Relaxed structures: Fm-3m Ag(110) on Pm-3m FeRh(110)

1 cell of Ag(110) on 1 of FeRh(110), with [1-10] along [001]; the film is strained by +3.4% and +3.4% in the plane and −2.1% along its normal. The learned potential PET-MAD placed the film on the substrate, for up to three pairs of terminations. DFT then relaxed up to 6 Å on each side of the interface, with the rest of the substrate held and the rest of the film rigid, and the same atoms of each slab alone.

The interface (Ag8Fe6Rh6), relaxed in r2SCAN+rVV10:
20
Lattice="2.9844 0 0 0 4.2205 0 0 0 35.84" pbc="T T F"
Rh 1.492 0 6.73
Fe 0 2.11 6.73
Fe 0 0 8.84
Rh 1.492 2.11 8.84
Rh 1.492 0 10.951
Fe 0 2.11 10.951
Fe 0 4.219 13.043
Rh 1.492 2.108 13.061
Rh 1.492 0.001 15.143
Fe 0 2.111 15.205
Rh 1.492 2.124 17.247
Fe 0 4.22 17.227
Ag 1.492 0.05 19.363
Ag 0.002 2.157 20.555
Ag 1.5 0.042 22.082
Ag 0.01 2.154 23.438
Ag 1.505 0.046 24.873
Ag 0.019 2.157 26.251
Ag 1.509 0.046 27.744
Ag 0.013 2.156 28.987

The strained slab of Fm-3m Ag(110) alone (Ag8), relaxed in r2SCAN+rVV10:
8
Lattice="2.9844 0 0 0 4.2205 0 0 0 23.04" pbc="T T F"
Ag 1.511 0.279 6.689
Ag 0.02 2.389 7.923
Ag 1.513 0.278 9.419
Ag 0.019 2.388 10.789
Ag 1.512 0.277 12.231
Ag 0.025 2.388 13.609
Ag 1.516 0.277 15.102
Ag 0.019 2.387 16.345
